Relaxed point defects in Mg3CdS4 (P-43m)

Each is one defect in a periodic cell, named by the atoms that it adds and removes. Nearby atoms may have rearranged, and its site needn't be the most stable one. Unless it was free, the lattice is the bulk crystal's, which may come from another functional.

Mn in place of one Mg atom (Cd6Mg17MnS24, charge +2, atomic moments summing to 3.1 μB), loosely relaxed in HSE06:
48
Lattice="-5.7138 -5.7138 5.7138 -5.7138 5.7138 5.7138 -5.7138 0 -11.4276" pbc="T T T"
S -7.187 -1.463 -9.928
S -7.158 1.619 -7.3
S -9.942 -1.471 -7.186
Mg -8.503 -2.792 -5.75
Cd -11.386 -0.007 -5.734
Cd -5.608 0.02 -5.725
Mg -8.634 2.926 -5.677
S -7.119 -1.435 -4.302
S -9.958 1.451 -4.25
S -9.976 -4.099 -4.124
S -12.86 -1.596 -4.093
Mn -11.424 -2.865 -2.857
Mg -8.502 0.018 -2.94
Mg -2.853 0.017 -2.856
Mg -11.425 2.85 -2.858
Mg -14.35 0.018 -2.776
Mg -5.72 2.858 -2.821
S -9.992 -1.6 -1.617
S -7.119 -4.231 -1.494
S -4.217 -1.466 -1.476
S -7.205 1.447 -1.481
S -12.893 1.453 -1.466
S -9.949 4.249 -1.501
Mg -8.493 -2.932 0.009
Cd -11.468 -0.007 0.017
Cd -5.715 -0.016 -0.023
Cd -0.097 0.019 0.009
Mg -8.559 2.852 -0.007
S -7.188 -1.478 1.442
S -9.935 1.412 1.421
S -9.958 -4.2 1.468
S -12.907 -1.471 1.474
S -4.304 1.483 1.495
S -7.205 4.25 1.475
Mg -5.706 -2.853 2.823
Mg -2.915 -0.002 2.789
Mg -11.359 2.859 2.824
Mg -14.22 -0.004 2.924
Mg -8.57 -0.04 2.857
Mg -5.78 2.857 2.89
S -7.179 -4.198 4.25
S -9.951 -1.48 4.271
S -7.205 1.413 4.293
S -4.305 4.276 4.298
Mg -8.643 -2.927 5.708
Cd -11.419 -0.015 5.737
Mg -8.579 2.853 5.723
S -9.935 1.451 7.197

Mn in place of one Mg atom (Cd6Mg17MnS24, charge +1, atomic moments summing to 3.8 μB), relaxed in HSE06:
48
Lattice="-5.7138 -5.7138 5.7138 -5.7138 5.7138 5.7138 -5.7138 0 -11.4276" pbc="T T T"
S -7.171 -1.436 -9.937
S -9.911 -1.442 -7.213
S -7.159 1.619 -7.186
Mg -8.505 -2.817 -5.779
Cd -5.667 0.038 -5.713
Mg -8.633 2.902 -5.646
S -7.146 -1.459 -4.282
S -9.977 -4.1 -4.243
S -12.873 -1.605 -4.233
S -9.974 1.427 -4.228
Mn -11.423 -2.851 -2.854
Mg -8.565 -0.051 -2.885
Mg -2.855 -0.006 -2.857
Mg -11.426 2.857 -2.857
Mg -14.287 -0.05 -2.829
Mg -5.751 2.856 -2.838
S -7.149 -4.224 -1.469
S -9.979 -1.603 -1.473
S -4.224 -1.476 -1.463
S -12.877 1.428 -1.487
S -7.223 1.433 -1.485
S -9.964 4.276 -1.493
Cd -11.441 -0.034 0.018
Cd -5.716 -0.008 -0.015
Mg -8.576 2.859 -0.022
Mg -8.512 -2.905 0.055
S -9.947 1.44 1.436
S -9.964 -4.225 1.498
S -7.164 -1.47 1.478
S -12.938 -1.441 1.501
S -4.275 1.49 1.469
S -7.199 4.239 1.462
Mg -5.674 -2.856 2.839
Mg -2.851 0.063 2.822
Mg -11.386 2.856 2.839
Mg -8.57 -0.014 2.857
Mg -14.285 0.064 2.89
Mg -5.754 2.854 2.875
S -7.173 -4.225 4.217
S -9.973 -1.472 4.236
S -7.192 1.437 4.281
S -4.279 4.251 4.278
Cd -5.75 -5.675 5.71
Mg -8.625 -2.905 5.66
Cd -11.419 -0.007 5.728
Cd -5.695 -0.037 5.696
Mg -8.562 2.859 5.738
S -9.917 1.434 7.201

Mn in place of one Mg atom (Cd6Mg17MnS24, atomic moments summing to 4.6 μB), relaxed in HSE06:
48
Lattice="-5.7138 -5.7138 5.7138 -5.7138 5.7138 5.7138 -5.7138 0 -11.4276" pbc="T T T"
S -7.18 -1.467 -9.958
S -9.95 -1.47 -7.187
S -7.18 1.473 -7.185
Mg -8.568 -2.855 -5.714
Cd -5.711 0.001 -5.713
Mg -8.569 2.859 -5.712
S -9.957 -4.241 -4.243
S -12.89 -1.472 -4.242
S -7.184 -1.469 -4.243
S -9.957 1.47 -4.245
Mn -11.422 -2.857 -2.854
Mg -5.713 -2.857 -2.856
Mg -14.279 -0.001 -2.856
Mg -8.572 0.001 -2.859
Mg -2.855 0.002 -2.856
Mg -11.426 2.857 -2.857
Mg -5.717 2.857 -2.855
S -7.182 -4.242 -1.466
S -15.667 -1.472 -1.472
S -9.957 -1.47 -1.47
S -4.239 -1.472 -1.471
S -12.896 1.471 -1.47
S -7.185 1.469 -1.469
S -9.956 4.245 -1.471
Mg -8.571 -2.858 0.002
Cd -11.427 -0.001 0.001
Cd -5.712 -0.003 -0.002
Mg -8.572 2.855 0.001
S -9.958 -4.241 1.473
S -12.9 -1.468 1.472
S -7.182 -1.473 1.47
S -9.956 1.469 1.474
S -4.243 1.473 1.468
S -7.186 4.243 1.471
Mg -5.708 -2.856 2.855
Mg -14.283 0.005 2.861
Mg -8.569 -0.004 2.858
Mg -2.854 0.005 2.853
Mg -5.714 2.857 2.857
S -7.181 -4.24 4.242
S -9.955 -1.475 4.244
S -7.183 1.469 4.242
Mg -8.566 -2.857 5.715
Cd -11.424 -0.003 5.716
Cd -5.709 -0.003 5.71
Mg -8.566 2.856 5.715
S -9.953 1.47 7.185
Cd -11.424 0.001 11.423

Mn in place of one Mg atom (Cd6Mg17MnS24, charge +3, atomic moments summing to 2.2 μB), loosely relaxed in HSE06:
48
Lattice="-5.7138 -5.7138 5.7138 -5.7138 5.7138 5.7138 -5.7138 0 -11.4276" pbc="T T T"
S -6.986 1.622 -7.325
Mg -8.54 -2.756 -5.763
Mg -8.597 2.958 -5.663
Cd -5.555 -0.083 -5.61
S -7.169 -1.471 -4.257
S -9.931 1.468 -4.268
S -12.88 4.211 -4.239
S -10.156 -4.087 -4.097
S -12.693 -1.605 -4.1
Mn -11.426 -2.843 -2.851
Mg -8.511 0.04 -2.937
Mg -2.855 0.013 -2.858
Mg -11.426 2.829 -2.858
Mg -14.338 0.038 -2.776
Mg -5.735 2.865 -2.782
S -10.154 -1.603 -1.61
S -7.163 -4.22 -1.488
S -4.216 -1.455 -1.468
S -7.215 1.434 -1.462
S -9.971 4.21 -1.476
S -12.922 1.471 -1.447
Mg -8.513 -2.953 0.049
Cd -5.703 -0.012 -0.014
Mg -8.551 2.841 0.013
Cd -11.538 0.091 0.123
S -7.195 -1.476 1.43
S -9.984 -4.196 1.502
S -12.93 -1.448 1.522
S -9.932 1.435 1.46
S -4.261 1.493 1.489
S -7.206 4.262 1.467
Mg -2.871 -0.02 2.727
Mg -5.689 -2.848 2.783
Mg -5.773 2.858 2.848
Mg -8.568 -0.049 2.857
Mg -11.366 2.859 2.865
Mg -14.264 -0.021 2.988
S -7.154 -4.195 4.213
S -4.206 -1.449 4.193
S -9.941 -1.477 4.282
S -7.206 1.435 4.254
S -4.254 4.239 4.255
Cd -5.599 0.089 5.589
Cd -5.869 5.627 5.605
Mg -8.624 -2.953 5.666
Cd -11.431 -0.011 5.725
Mg -8.586 2.84 5.702
S -9.922 1.433 7.178

Mn in place of one Mg atom (Cd6Mg17MnS24, charge -1, atomic moments summing to 4 μB), relaxed in HSE06:
48
Lattice="-5.7138 -5.7138 5.7138 -5.7138 5.7138 5.7138 -5.7138 0 -11.4276" pbc="T T T"
Mg -8.544 0.011 -8.565
S -7.168 1.506 -7.209
Mg -8.574 -2.85 -5.704
Cd -11.419 -0.006 -5.713
Cd -5.753 -0.001 -5.712
Mg -8.558 2.861 -5.72
S -9.965 -4.224 -4.237
S -7.191 -1.493 -4.206
S -9.954 1.485 -4.245
Mn -11.428 -2.827 -2.876
Mg -14.263 -0.007 -2.855
Mg -8.59 -0.008 -2.858
Mg -2.855 0.008 -2.858
Mg -11.425 2.868 -2.858
Mg -5.721 2.852 -2.858
Mg -5.719 -2.865 -2.839
S -7.187 -4.255 -1.453
S -9.964 -1.478 -1.475
S -4.235 -1.472 -1.47
S -12.899 1.486 -1.472
S -7.188 1.464 -1.464
S -9.957 4.246 -1.467
Mg -8.584 -2.852 -0.001
Cd -17.106 -0.009 0.007
Cd -11.421 -0.002 0.01
Cd -5.717 -0.008 -0.004
Mg -8.574 2.865 -0.002
S -9.955 -4.239 1.478
S -12.905 -1.473 1.489
S -7.181 -1.475 1.475
S -9.944 1.493 1.49
S -4.244 1.459 1.465
S -7.182 4.246 1.474
Mg -5.709 2.85 2.846
Mg -5.702 -2.861 2.855
Mg -14.302 0.007 2.851
Mg -8.572 -0.001 2.855
S -7.171 -4.247 4.239
S -9.949 -1.482 4.243
S -4.233 -1.472 4.223
S -7.183 1.475 4.231
S -4.239 4.227 4.216
Mg -8.557 -2.868 5.718
Cd -11.417 -0.009 5.714
Mg -8.562 2.853 5.714
S -7.186 -1.475 7.176
S -9.949 1.463 7.182
S -7.186 4.24 7.178

Mn in place of one Mg atom (Cd6Mg17MnS24, charge -2, atomic moments summing to 3.7 μB), relaxed in HSE06:
48
Lattice="-5.7138 -5.7138 5.7138 -5.7138 5.7138 5.7138 -5.7138 0 -11.4276" pbc="T T T"
S -7.252 1.387 -7.21
S -10.004 -1.422 -7.121
Cd -5.741 -0.026 -5.758
Mg -8.476 2.942 -5.764
Cd -11.427 0.135 -5.709
Cd -11.414 -5.584 -5.643
Mg -8.645 -2.818 -5.645
S -7.181 -1.455 -4.252
S -12.858 -1.388 -4.276
S -12.854 4.269 -4.266
S -9.895 1.527 -4.229
S -10.018 -4.149 -4.119
Mg -2.872 0.038 -2.901
Mg -11.404 2.897 -2.857
Mg -14.232 -0.034 -2.779
Mg -8.447 0.083 -2.83
Mg -5.718 2.813 -2.764
Mn -11.607 -2.602 -2.566
S -4.231 -1.538 -1.676
S -9.745 -1.484 -1.527
S -12.959 1.616 -1.479
S -7.131 -4.263 -1.438
S -15.727 -1.406 -1.397
S -9.923 4.229 -1.44
S -7.027 1.361 -1.313
Cd -11.734 -0.366 -0.345
Mg -8.541 -2.879 0.012
Mg -8.585 2.728 0.003
Cd -5.395 -0.284 0.292
S -10.115 1.316 1.286
S -10.009 -4.234 1.435
S -7.246 4.239 1.443
S -4.216 1.699 1.524
S -12.939 -1.51 1.636
S -7.314 -1.494 1.553
Mg -2.987 -0.049 2.736
Mg -11.43 2.763 2.733
Mg -5.668 -2.771 2.799
Mg -8.67 0.081 2.806
Mg -14.313 0.052 2.898
Mg -5.767 2.952 2.905
S -7.178 -4.21 4.217
S -9.942 -1.449 4.235
S -7.263 1.537 4.256
Mg -8.522 -2.778 5.705
Cd -11.394 -0.061 5.759
Mg -8.697 2.97 5.765
S -9.952 1.42 7.217
